Relaxed structures from a DFT study of interstitial H in amorphous InGaZnO4 of low density (5.53 g/cm³)

They can include metastable forms and reference structures, such as a clean host or a free molecule. Learned potentials proposed many of the starting structures, and made any amorphous part.

A periodic cell (Ga24HIn24O96Zn24, charge -1), relaxed in r2SCAN:
169
Lattice="13.2654 0 0 0 13.2654 0 0 0 13.2654" pbc="T T T"
In 7.655 1.757 0.109
O 2.961 5.653 0.078
O 11.402 3.04 0.223
Ga 2.833 1.717 0.296
Zn 10.421 9.51 0.643
Zn 13.144 2.208 0.751
O 6.744 8.682 0.816
O 5.557 4.198 0.88
O 3.663 8.641 1.037
O 8.735 10.739 1.02
O 6.305 0.442 1.109
Zn 10.016 5.954 1.231
O 1.954 0.405 1.323
O 8.013 5.731 1.252
O 4.183 11.964 1.262
In 10.061 12.394 1.315
In 5.139 10.014 1.397
Ga 2.325 11.828 1.382
Zn 3.761 4.674 1.579
O 3.186 2.847 1.692
O 9.447 7.819 1.75
Ga 7.113 4.277 1.844
Ga 7.598 7.43 1.813
O 12.155 12.52 1.754
O 8.194 2.793 1.856
Zn 10.242 3.036 1.881
O 11.246 9.816 2.35
Ga 5.418 13.008 2.548
O 10.226 1.235 2.603
O 10.745 4.761 2.579
O 0.151 2.121 2.69
Zn 3.394 7.815 2.712
O 1.423 11.041 2.759
O 4.028 5.991 2.942
Zn 8.072 10.706 2.858
Zn 12.695 10.899 3.003
O 6.157 11.184 2.996
In 2.305 1.604 3.096
Ga 10.216 8.605 3.24
In 12.068 0.661 3.39
O 6.639 7.358 3.402
O 9.216 12.202 3.371
O 3.895 9.859 3.52
O 3.933 0.339 3.604
O 6.675 4.508 3.671
In 8.492 0.899 3.851
O 6.463 0.514 4.037
Ga 5.526 5.988 3.973
O 11.29 7.384 4.089
O 2.118 8.011 4.11
O 8.752 9.345 4.059
Ga 11.018 5.554 4.179
Ga 1.982 9.906 4.158
Zn 0.012 3.184 4.517
O 0.026 9.763 4.615
Ga 5.223 10.572 4.556
O 12.133 12.244 4.573
O 1.903 2.815 4.669
O 8.99 2.688 4.944
Ga 8.018 4.253 4.937
Zn 7.413 8.298 4.935
O 9.318 5.606 4.974
O 12.465 4.854 5.134
Zn 10.19 11.7 5.055
Ga 4.96 0.431 5.174
O 11.943 1.896 5.155
O 4.818 6.21 5.645
In 2.863 6.993 5.711
In 12.061 8.492 5.721
O 5.886 9.309 5.675
O 2.077 10.946 5.74
O 4.892 11.938 5.798
O 9.423 0.167 5.861
Ga 10.361 1.83 5.992
O 10.804 10.261 6.146
In 13.224 11.321 6.104
O 4.508 1.852 6.214
In 2.972 3.345 6.346
O 2.014 5.203 6.391
O 7.173 4.464 6.53
O 0.354 7.309 6.506
Ga 0.183 5.506 6.574
O 7.666 7.361 6.645
Ga 9.26 6.456 6.67
O 10.687 7.55 7.019
In 3.586 10.777 7.137
Zn 5.885 5.721 7.249
O 2.97 8.463 7.209
O 7.152 1.784 7.525
O 1.477 2.418 7.476
Zn 8.533 0.361 7.603
Ga 5.469 2.441 7.741
O 9.771 5.034 7.712
In 6.45 8.865 7.669
O 12.977 9.877 7.679
O 10.009 2.062 7.791
O 4.518 4.089 7.783
Zn 1.059 8.573 7.796
O 7.986 10.232 7.804
In 9.984 9.425 7.925
O 13.026 12.515 7.877
In 8.384 3.471 7.969
O 12.976 4.852 8.253
O 2.786 12.325 8.271
In 1.248 0.563 8.362
O 5.546 7.122 8.639
O 4.793 9.887 8.633
Ga 0.69 3.414 8.87
Ga 12.618 11.088 9.062
O 4.841 1.555 9.203
In 11.048 5.488 9.245
In 3.543 7.902 9.207
H 9.454 8.464 9.335
O 10.83 10.855 9.336
O 7.964 12.915 9.275
O 13.054 1.905 9.514
Zn 11.073 2.114 9.467
O 7.23 4.084 9.484
Zn 3.788 4.655 9.484
Zn 7.978 10.903 9.545
O 1.514 8.596 9.649
Zn 6.29 0.494 9.763
O 2.176 3.441 9.956
Ga 3.219 12.389 10.059
O 2.733 6.163 10.188
O 2.127 0.578 10.344
O 11.765 7.2 10.258
O 11.024 3.804 10.447
O 9.252 6.091 10.526
O 5.022 12.362 10.527
Zn 3.676 2.059 10.62
Zn 6.253 7.406 10.558
O 6.987 9.253 10.609
O 10.22 0.897 10.673
In 0.556 7.058 10.72
In 5.085 10.219 10.794
O 0.046 11.072 10.781
Ga 7.977 4.85 10.931
O 3.013 10.748 10.865
O 4.446 8.217 11.139
Ga 8.747 13.203 11.136
Zn 0.652 1.512 11.245
Zn 10.505 10.531 11.17
O 4.303 3.9 11.327
O 8.659 11.349 11.307
O 0.244 5.193 11.536
Ga 10.34 7.202 11.531
Ga 1.44 10.055 11.477
O 6.55 5.907 11.628
O 7.052 0.635 11.653
In 2.159 4.492 11.838
Zn 11.762 4.504 12.159
O 1.304 8.366 12.245
O 9.778 8.844 12.15
O 7.491 3.558 12.27
Ga 5.76 4.378 12.333
O 4.021 1.142 12.351
Zn 10.866 1.548 12.35
O 12.718 0.807 12.566
In 7.777 9.84 12.589
O 1.434 2.647 12.72
In 3.199 7.549 12.654
O 5.834 10.811 12.738
In 5.379 12.863 12.669
O 10.942 6.12 12.876
O 11.102 11.153 12.889
In 12.9 12.079 12.988
O 9.335 0.486 13.127
O 1.457 11.175 13.126

A periodic cell (Ga24HIn24O96Zn24, charge -1), relaxed in HSE06:
169
Lattice="13.2654 0 0 0 13.2654 0 0 0 13.2654" pbc="T T T"
In 7.651 1.754 0.104
O 2.971 5.664 0.054
O 11.412 3.039 0.232
Ga 2.83 1.718 0.294
Zn 10.425 9.517 0.64
Zn 13.151 2.216 0.751
O 6.755 8.719 0.832
O 5.557 4.217 0.874
O 3.685 8.628 1.03
O 8.743 10.753 1.018
O 6.287 0.455 1.099
O 8.003 5.757 1.234
Zn 10.012 5.968 1.234
O 1.967 0.412 1.338
O 4.177 11.957 1.268
In 10.051 12.399 1.322
In 5.131 10.021 1.391
Ga 2.323 11.837 1.396
Zn 3.758 4.686 1.564
O 3.176 2.855 1.683
O 8.2 2.824 1.806
Ga 7.118 4.296 1.822
Ga 7.598 7.447 1.811
O 9.445 7.827 1.754
O 12.128 12.527 1.761
Zn 10.237 3.038 1.885
O 11.262 9.801 2.347
Ga 5.425 13.011 2.543
O 10.212 1.243 2.639
O 10.734 4.772 2.584
O 0.151 2.096 2.696
Zn 3.392 7.807 2.706
O 1.426 11.031 2.762
O 4.034 5.987 2.941
Zn 8.073 10.71 2.859
Zn 12.698 10.892 3.015
O 6.151 11.189 2.989
In 2.317 1.619 3.09
Ga 10.221 8.607 3.236
In 12.056 0.659 3.399
O 6.645 7.353 3.396
O 9.225 12.199 3.379
O 3.896 9.858 3.514
O 3.95 0.363 3.592
O 6.698 4.518 3.657
In 8.504 0.872 3.896
O 6.475 0.509 4.036
Ga 5.534 5.984 3.96
O 8.755 9.34 4.046
O 11.284 7.39 4.1
O 2.136 8.007 4.123
Ga 11.029 5.56 4.179
Ga 1.986 9.896 4.162
Zn 0.013 3.171 4.509
Ga 5.216 10.577 4.545
O 0.032 9.758 4.63
O 12.157 12.247 4.581
O 1.908 2.796 4.673
Ga 8.029 4.254 4.929
Zn 7.411 8.303 4.929
O 8.98 2.678 4.954
O 9.341 5.588 4.994
O 12.475 4.849 5.119
Zn 10.213 11.705 5.069
Ga 4.965 0.436 5.163
O 11.937 1.891 5.158
O 4.823 6.211 5.628
In 2.878 6.982 5.71
In 12.052 8.496 5.729
O 5.892 9.329 5.667
O 2.091 10.926 5.747
O 4.88 11.944 5.781
O 9.431 0.17 5.872
Ga 10.361 1.838 5.999
In 13.245 11.312 6.104
O 4.509 1.85 6.208
O 10.807 10.256 6.156
In 2.968 3.336 6.343
O 2.016 5.197 6.363
O 7.19 4.479 6.52
O 0.32 7.295 6.507
Ga 0.188 5.497 6.562
O 7.659 7.362 6.638
Ga 9.253 6.459 6.676
O 10.658 7.577 7.009
In 3.594 10.793 7.139
Zn 5.886 5.73 7.232
O 2.976 8.428 7.214
O 7.149 1.801 7.518
O 1.497 2.401 7.481
Zn 8.523 0.383 7.615
Ga 5.461 2.431 7.739
O 9.762 5.053 7.739
In 6.434 8.867 7.651
O 13.003 9.882 7.67
O 10.002 2.082 7.79
O 4.511 4.075 7.772
Zn 1.059 8.549 7.782
O 7.976 10.209 7.815
In 9.976 9.427 7.928
O 13.055 12.501 7.87
In 8.379 3.485 7.954
O 12.974 4.827 8.231
O 2.798 12.332 8.268
In 1.255 0.556 8.36
O 5.544 7.14 8.631
O 4.787 9.896 8.621
Ga 0.686 3.397 8.857
Ga 12.629 11.077 9.053
O 4.846 1.554 9.205
In 3.529 7.882 9.205
In 11.051 5.47 9.259
O 10.847 10.844 9.33
O 7.957 12.909 9.279
H 9.454 8.481 9.356
O 13.059 1.885 9.496
Zn 11.076 2.109 9.472
O 7.244 4.068 9.478
Zn 3.784 4.634 9.482
O 1.507 8.545 9.633
Zn 7.963 10.89 9.553
Zn 6.283 0.486 9.779
O 2.154 3.439 9.96
Ga 3.22 12.386 10.054
O 2.755 6.148 10.185
O 2.126 0.57 10.332
O 11.758 7.176 10.266
O 11.095 3.802 10.451
O 5.015 12.351 10.533
Zn 3.671 2.048 10.623
O 9.26 6.056 10.551
Zn 6.233 7.416 10.554
O 6.965 9.27 10.636
O 10.195 0.92 10.686
In 0.541 7.077 10.74
In 5.067 10.216 10.794
O 0.047 11.062 10.774
Ga 7.955 4.845 10.928
O 3.002 10.753 10.867
O 4.424 8.226 11.13
Ga 8.742 13.198 11.13
Zn 0.655 1.51 11.237
Zn 10.505 10.515 11.165
O 4.289 3.879 11.333
O 8.666 11.35 11.308
Ga 10.33 7.196 11.533
Ga 1.435 10.087 11.51
O 0.267 5.239 11.586
O 6.524 5.896 11.602
O 7.053 0.619 11.665
In 2.162 4.502 11.826
Zn 11.778 4.522 12.179
O 1.313 8.389 12.241
O 9.769 8.839 12.151
O 7.463 3.546 12.256
Ga 5.745 4.374 12.326
O 4.004 1.116 12.354
Zn 10.868 1.54 12.366
O 12.724 0.802 12.564
In 7.772 9.863 12.595
O 1.44 2.649 12.713
In 3.193 7.559 12.651
O 5.822 10.818 12.736
In 5.375 12.862 12.671
O 10.946 6.135 12.883
O 11.108 11.153 12.885
In 12.881 12.09 13.011
O 9.333 0.491 13.147
O 1.437 11.199 13.143

A periodic cell (Ga24HIn24O96Zn24, charge -1), relaxed in r2SCAN:
169
Lattice="13.2654 0 0 0 13.2654 0 0 0 13.2654" pbc="T T T"
In 7.611 1.801 0.126
O 2.863 5.629 0.148
O 11.396 3.07 0.244
Ga 2.853 1.715 0.272
Zn 13.165 2.278 0.736
Zn 10.473 9.565 0.686
O 5.575 4.175 0.843
O 6.804 8.764 0.863
O 3.684 8.552 0.966
O 6.32 0.413 1.097
O 8.8 10.821 1.082
O 4.2 11.935 1.232
O 1.952 0.403 1.293
O 8.009 5.769 1.264
Zn 10.009 5.992 1.266
In 10.075 12.498 1.335
In 5.107 9.961 1.41
Ga 2.35 11.836 1.37
Zn 3.764 4.641 1.542
O 3.243 2.799 1.687
Ga 7.103 4.311 1.843
Ga 7.611 7.472 1.835
O 9.464 7.856 1.773
O 12.168 12.568 1.792
O 8.173 2.81 1.887
Zn 10.224 3.063 1.877
O 11.28 9.838 2.397
Ga 5.431 12.962 2.53
O 10.236 1.271 2.604
O 10.754 4.778 2.571
Zn 3.31 7.728 2.622
O 0.177 2.174 2.661
O 1.459 11.027 2.735
O 4.028 5.953 2.907
Zn 8.068 10.763 2.894
Zn 12.737 10.934 3.01
O 6.15 11.158 3.009
In 2.326 1.575 3.073
Ga 10.209 8.655 3.273
In 12.096 0.736 3.39
O 6.619 7.399 3.399
O 9.2 12.281 3.366
O 3.927 9.813 3.502
O 3.914 0.252 3.556
O 6.675 4.551 3.667
In 8.46 0.972 3.834
Ga 5.505 6.024 3.947
O 6.446 0.501 4.02
O 11.269 7.399 4.107
O 2.126 7.987 4.093
O 8.733 9.381 4.062
Ga 2.028 9.891 4.137
Ga 11.032 5.56 4.169
Zn 0.036 3.227 4.473
O 1.901 2.778 4.641
O 0.081 9.774 4.594
Ga 5.248 10.486 4.582
O 12.23 12.322 4.568
O 8.973 2.739 4.931
Ga 8.016 4.316 4.932
Zn 7.392 8.331 4.94
O 9.362 5.617 4.993
Zn 10.264 11.841 4.966
Ga 4.926 0.317 5.13
O 11.937 1.973 5.137
O 12.481 4.874 5.111
O 4.779 6.233 5.608
In 2.825 6.986 5.737
In 12.128 8.487 5.667
O 2.114 10.951 5.717
O 5.913 9.303 5.792
O 4.904 11.863 5.8
O 9.454 0.229 5.85
O 10.882 10.321 5.921
Ga 10.357 1.91 5.977
In 0.019 11.335 6.081
O 4.399 1.655 6.205
In 2.923 3.256 6.338
O 1.996 5.16 6.393
O 7.193 4.561 6.525
O 0.332 7.273 6.509
Ga 0.177 5.467 6.585
O 7.767 7.421 6.59
Ga 9.297 6.479 6.682
O 10.673 7.676 7.095
Zn 5.626 5.47 7.186
O 2.876 8.474 7.223
In 3.595 10.727 7.156
O 7.148 1.826 7.481
O 1.398 2.38 7.466
Zn 8.556 0.46 7.588
O 12.89 9.856 7.616
Ga 5.397 2.239 7.68
O 4.464 3.85 7.677
O 9.809 5.078 7.733
In 10.071 9.588 7.662
O 9.988 2.135 7.78
Zn 0.976 8.548 7.817
In 6.527 8.691 7.811
O 12.987 12.473 7.901
In 8.345 3.544 7.971
O 8.129 10.094 7.961
O 12.935 4.841 8.26
O 2.745 12.292 8.273
In 1.211 0.538 8.378
O 4.689 6.299 8.734
O 4.753 9.797 8.661
Ga 0.7 3.43 8.868
Ga 12.606 11.023 9.056
O 4.826 1.448 9.213
In 11.053 5.516 9.303
In 3.382 7.924 9.258
O 10.801 10.642 9.333
O 8.019 12.995 9.27
Zn 11.052 2.183 9.465
O 7.245 4.191 9.502
Zn 3.852 4.71 9.475
O 13.038 1.96 9.558
Zn 8.159 11.065 9.556
O 1.387 8.642 9.668
Zn 6.302 0.452 9.798
O 2.226 3.57 9.878
Ga 3.232 12.396 10.046
Zn 6.032 6.948 10.054
H 7.292 8.699 10.232
O 2.135 0.605 10.33
O 11.711 7.283 10.281
O 10.829 3.836 10.488
O 9.233 6.23 10.521
O 5.036 12.312 10.525
Zn 3.691 2.103 10.603
O 2.533 6.349 10.638
O 10.289 0.901 10.666
O 7.164 9.565 10.679
In 5.059 10.17 10.796
O 13.238 11.07 10.781
In 0.469 7.106 10.864
O 2.984 10.753 10.862
Ga 8.029 4.915 10.955
O 4.541 8.168 11.062
Ga 8.787 0.036 11.198
Zn 10.582 10.589 11.232
Zn 0.657 1.506 11.253
O 4.306 3.916 11.31
O 8.777 11.468 11.374
O 0.122 5.131 11.479
Ga 1.401 10.088 11.493
O 6.529 5.936 11.582
Ga 10.332 7.248 11.598
O 7.053 0.66 11.661
In 2.096 4.536 11.831
Zn 11.695 4.504 12.178
O 9.796 8.91 12.181
O 4.035 1.133 12.323
Zn 10.885 1.609 12.338
O 7.538 3.598 12.271
Ga 5.782 4.392 12.293
O 1.261 8.439 12.315
In 3.182 7.476 12.544
O 12.72 0.854 12.589
O 1.458 2.657 12.699
In 7.834 9.981 12.699
O 5.835 10.791 12.726
In 5.372 12.84 12.662
O 10.93 6.146 12.908
O 11.146 11.203 12.947
O 9.338 0.583 13.137
O 1.467 11.233 13.106
In 12.928 12.149 13.063

A periodic cell (Ga24HIn24O96Zn24, charge -1), relaxed in HSE06:
169
Lattice="13.2654 0 0 0 13.2654 0 0 0 13.2654" pbc="T T T"
In 7.602 1.801 0.125
O 2.866 5.642 0.148
Ga 2.85 1.716 0.274
O 11.402 3.067 0.258
Zn 13.168 2.28 0.74
Zn 10.474 9.573 0.675
O 5.57 4.208 0.84
O 6.816 8.802 0.876
O 3.7 8.543 0.955
O 6.298 0.426 1.091
O 8.805 10.837 1.068
O 7.996 5.8 1.246
O 4.192 11.924 1.236
O 1.964 0.407 1.307
Zn 10 6.006 1.273
In 10.059 12.508 1.344
In 5.099 9.963 1.403
Ga 2.346 11.841 1.378
Zn 3.761 4.651 1.544
O 3.232 2.804 1.685
O 8.175 2.845 1.837
Ga 7.105 4.335 1.821
Ga 7.612 7.494 1.835
O 9.463 7.867 1.776
O 12.134 12.575 1.799
Zn 10.213 3.064 1.883
O 11.302 9.819 2.383
Ga 5.436 12.96 2.529
O 10.215 1.276 2.64
O 10.742 4.788 2.577
Zn 3.303 7.714 2.607
O 0.173 2.141 2.67
O 1.463 11.021 2.737
O 4.038 5.953 2.916
Zn 8.066 10.764 2.881
Zn 12.74 10.923 3.018
O 6.145 11.16 3.004
In 2.338 1.581 3.07
Ga 10.221 8.658 3.266
In 12.077 0.731 3.4
O 6.632 7.403 3.399
O 9.209 12.273 3.372
O 3.93 0.27 3.548
O 3.933 9.811 3.5
O 6.701 4.57 3.655
In 8.469 0.937 3.889
Ga 5.52 6.03 3.942
O 6.457 0.49 4.022
O 8.746 9.388 4.04
O 11.262 7.407 4.126
O 2.142 7.985 4.094
Ga 2.037 9.883 4.136
Ga 11.049 5.566 4.167
Zn 0.036 3.208 4.465
O 1.902 2.748 4.647
O 0.088 9.77 4.603
Ga 5.249 10.482 4.581
O 12.245 12.319 4.573
O 8.956 2.728 4.944
Ga 8.024 4.321 4.93
Zn 7.406 8.352 4.938
O 9.397 5.587 5.019
Zn 10.279 11.834 4.978
Ga 4.93 0.315 5.123
O 11.927 1.965 5.14
O 12.496 4.866 5.095
O 4.786 6.236 5.595
In 2.838 6.975 5.727
In 12.131 8.493 5.678
O 2.127 10.937 5.719
O 5.931 9.32 5.798
O 4.892 11.862 5.788
O 9.456 0.229 5.859
O 10.876 10.306 5.93
Ga 10.352 1.915 5.981
In 0.045 11.331 6.073
O 4.404 1.647 6.199
In 2.917 3.239 6.334
O 2.003 5.15 6.358
O 7.203 4.594 6.519
O 0.322 7.258 6.493
Ga 0.188 5.457 6.57
O 7.833 7.47 6.582
Ga 9.323 6.484 6.684
O 10.689 7.687 7.104
Zn 5.592 5.452 7.18
O 2.89 8.447 7.209
In 3.599 10.737 7.158
O 7.143 1.85 7.458
O 1.417 2.358 7.472
Zn 8.541 0.491 7.599
O 12.93 9.857 7.588
Ga 5.39 2.231 7.678
O 4.448 3.831 7.665
In 10.047 9.577 7.652
O 9.979 2.151 7.777
O 9.804 5.096 7.763
Zn 0.991 8.524 7.791
In 6.542 8.675 7.82
O 13.011 12.456 7.89
In 8.34 3.562 7.95
O 8.127 10.099 7.967
O 12.943 4.82 8.239
O 2.75 12.297 8.27
In 1.211 0.526 8.38
O 4.645 6.275 8.732
O 4.719 9.818 8.663
Ga 0.696 3.41 8.854
Ga 12.617 10.997 9.033
O 4.833 1.454 9.217
In 3.384 7.918 9.249
In 11.061 5.498 9.319
O 10.82 10.606 9.311
O 8.009 13.008 9.275
O 13.044 1.935 9.539
Zn 11.055 2.175 9.465
O 7.265 4.145 9.504
Zn 3.819 4.706 9.486
O 1.392 8.587 9.639
Zn 8.141 11.081 9.553
Zn 6.293 0.454 9.825
O 2.196 3.573 9.891
Zn 6.03 6.965 10.004
Ga 3.228 12.393 10.042
H 7.264 8.753 10.229
O 2.133 0.598 10.32
O 11.714 7.25 10.295
O 10.917 3.829 10.495
O 5.023 12.311 10.535
Zn 3.684 2.094 10.607
O 9.243 6.184 10.554
O 10.265 0.924 10.679
O 2.537 6.346 10.664
O 7.14 9.605 10.686
In 5.036 10.172 10.793
O 13.237 11.046 10.758
In 0.477 7.112 10.871
O 2.969 10.769 10.88
Ga 7.995 4.91 10.953
O 4.517 8.184 11.054
Ga 8.784 0.035 11.206
Zn 0.659 1.506 11.247
Zn 10.589 10.575 11.218
O 4.28 3.901 11.322
O 8.794 11.47 11.367
O 0.142 5.173 11.546
O 6.49 5.924 11.538
Ga 1.393 10.114 11.521
Ga 10.328 7.238 11.603
O 7.054 0.644 11.681
In 2.092 4.545 11.845
Zn 11.711 4.523 12.208
O 9.786 8.904 12.169
O 4.02 1.113 12.33
O 7.5 3.592 12.266
Ga 5.757 4.397 12.289
O 1.27 8.454 12.302
Zn 10.886 1.607 12.351
In 3.177 7.48 12.534
O 12.724 0.849 12.587
O 1.461 2.655 12.699
In 7.829 10.004 12.694
O 5.826 10.8 12.725
In 5.363 12.838 12.668
O 10.932 6.161 12.924
O 11.152 11.202 12.935
O 1.435 11.251 13.124
In 12.905 12.161 13.091
O 9.332 0.588 13.154

A periodic cell (Ga24HIn24O96Zn24, charge -1), relaxed in r2SCAN:
169
Lattice="13.2654 0 0 0 13.2654 0 0 0 13.2654" pbc="T T T"
In 7.642 1.748 0.104
O 2.977 5.651 0.054
Ga 2.826 1.696 0.274
O 11.394 3.026 0.27
O 6.724 8.665 0.745
Zn 10.39 9.519 0.689
Zn 13.142 2.184 0.755
O 5.613 4.232 0.845
O 3.663 8.635 1.015
O 8.712 10.757 1.032
O 6.277 0.446 1.075
O 8.007 5.726 1.249
O 4.175 11.964 1.239
O 1.929 0.408 1.313
Zn 10.017 5.965 1.321
In 10.043 12.414 1.338
In 5.133 10.011 1.38
Ga 2.322 11.834 1.372
Zn 3.787 4.651 1.523
O 3.216 2.826 1.661
Ga 7.564 7.43 1.773
O 9.41 7.838 1.767
O 12.135 12.549 1.77
O 8.168 2.783 1.857
Zn 10.224 3.055 1.919
Ga 7.122 4.285 1.912
O 11.189 9.853 2.406
Ga 5.402 13.011 2.519
O 10.211 1.251 2.615
O 0.148 2.143 2.694
O 10.656 4.759 2.685
Zn 3.381 7.787 2.676
O 1.413 11.042 2.735
O 3.992 5.955 2.897
Zn 8.062 10.737 2.883
Zn 12.681 10.924 3.006
O 6.142 11.192 2.977
In 2.293 1.625 3.08
O 6.51 7.393 3.3
Ga 10.163 8.616 3.279
In 12.054 0.708 3.414
O 9.193 12.241 3.386
O 3.889 9.871 3.494
O 3.914 0.347 3.575
O 6.702 4.545 3.75
In 8.473 0.951 3.859
Ga 5.48 5.98 3.937
O 6.447 0.528 4.007
O 11.257 7.371 4.063
O 2.116 8.008 4.077
O 8.686 9.347 4.075
Ga 1.991 9.909 4.134
Ga 10.911 5.557 4.298
Zn 13.258 3.211 4.527
Ga 5.207 10.588 4.544
O 0.039 9.766 4.577
O 12.18 12.291 4.572
O 1.888 2.82 4.667
Zn 7.282 8.307 4.842
O 8.942 2.731 4.957
Zn 10.211 11.807 5.048
Ga 4.943 0.436 5.138
Ga 7.99 4.301 5.126
O 11.895 1.952 5.171
O 12.422 4.859 5.167
O 9.273 5.641 5.161
O 4.719 6.138 5.589
In 2.79 6.969 5.692
In 12.093 8.481 5.656
O 5.842 9.356 5.712
O 2.08 10.906 5.744
O 4.872 11.962 5.777
O 9.413 0.237 5.882
Ga 10.309 1.937 6.026
O 10.869 10.347 6.064
In 13.212 11.297 6.097
O 4.556 1.889 6.165
In 2.96 3.332 6.348
O 1.98 5.171 6.416
O 7.423 7.207 6.414
O 0.36 7.28 6.479
Ga 0.153 5.48 6.596
O 7.128 4.354 6.746
Ga 9.124 6.588 6.925
O 10.647 7.668 6.921
Zn 5.848 5.773 7.143
In 3.629 10.723 7.118
O 2.975 8.434 7.191
O 1.49 2.349 7.476
O 12.963 9.806 7.631
Zn 8.578 0.454 7.656
Ga 5.45 2.451 7.716
In 6.558 8.767 7.686
O 9.962 2.139 7.834
O 4.486 4.084 7.802
O 9.788 5.089 7.79
Zn 1.077 8.546 7.774
In 9.943 9.457 7.756
O 8.016 10.268 7.769
O 7.156 1.835 7.854
O 12.97 12.43 7.916
O 2.772 12.267 8.248
O 12.983 4.819 8.282
In 1.208 0.488 8.359
In 8.338 3.583 8.383
O 5.515 7.073 8.623
O 8.636 7.742 8.603
O 4.845 9.835 8.618
Ga 0.697 3.359 8.852
Ga 12.593 10.951 9.049
O 4.798 1.547 9.176
In 3.566 7.89 9.19
In 11.096 5.432 9.323
O 10.808 10.536 9.342
O 7.999 12.884 9.276
H 8.841 7.248 9.426
O 13.042 1.865 9.497
Zn 11.069 2.106 9.476
Zn 3.756 4.665 9.488
Zn 7.987 10.897 9.536
O 1.529 8.585 9.624
Zn 6.306 0.513 9.704
O 2.159 3.427 9.96
Ga 3.233 12.373 10.025
O 2.726 6.168 10.217
O 2.102 0.533 10.325
O 11.764 7.199 10.298
O 11.078 3.764 10.538
Zn 6.306 7.399 10.514
O 5.038 12.348 10.477
Zn 3.642 2.042 10.594
O 9.303 6.095 10.637
O 7.017 9.257 10.607
O 10.234 0.869 10.677
In 0.577 7.065 10.718
Ga 8.087 4.665 10.757
In 5.097 10.205 10.768
O 13.252 10.998 10.772
O 3.018 10.739 10.858
O 4.497 8.191 11.127
Ga 8.747 13.19 11.133
Zn 0.645 1.488 11.235
Zn 10.538 10.49 11.218
O 4.309 3.872 11.319
O 6.576 5.713 11.277
O 8.703 11.331 11.303
Ga 1.437 10.069 11.482
O 7.049 0.622 11.627
O 0.25 5.214 11.565
Ga 10.419 7.159 11.66
In 2.156 4.482 11.839
O 7.493 3.479 12.159
Zn 11.814 4.49 12.245
O 1.322 8.375 12.236
O 9.794 8.814 12.179
O 3.991 1.11 12.315
Ga 5.805 4.35 12.283
Zn 10.854 1.562 12.354
O 12.705 0.806 12.562
In 3.215 7.545 12.624
In 7.78 9.857 12.585
In 5.374 12.858 12.625
O 1.423 2.634 12.71
O 5.83 10.814 12.715
O 11.102 11.142 12.923
O 11.024 6.107 13.004
In 12.885 12.091 13.031
O 9.326 0.486 13.129
O 1.448 11.199 13.106
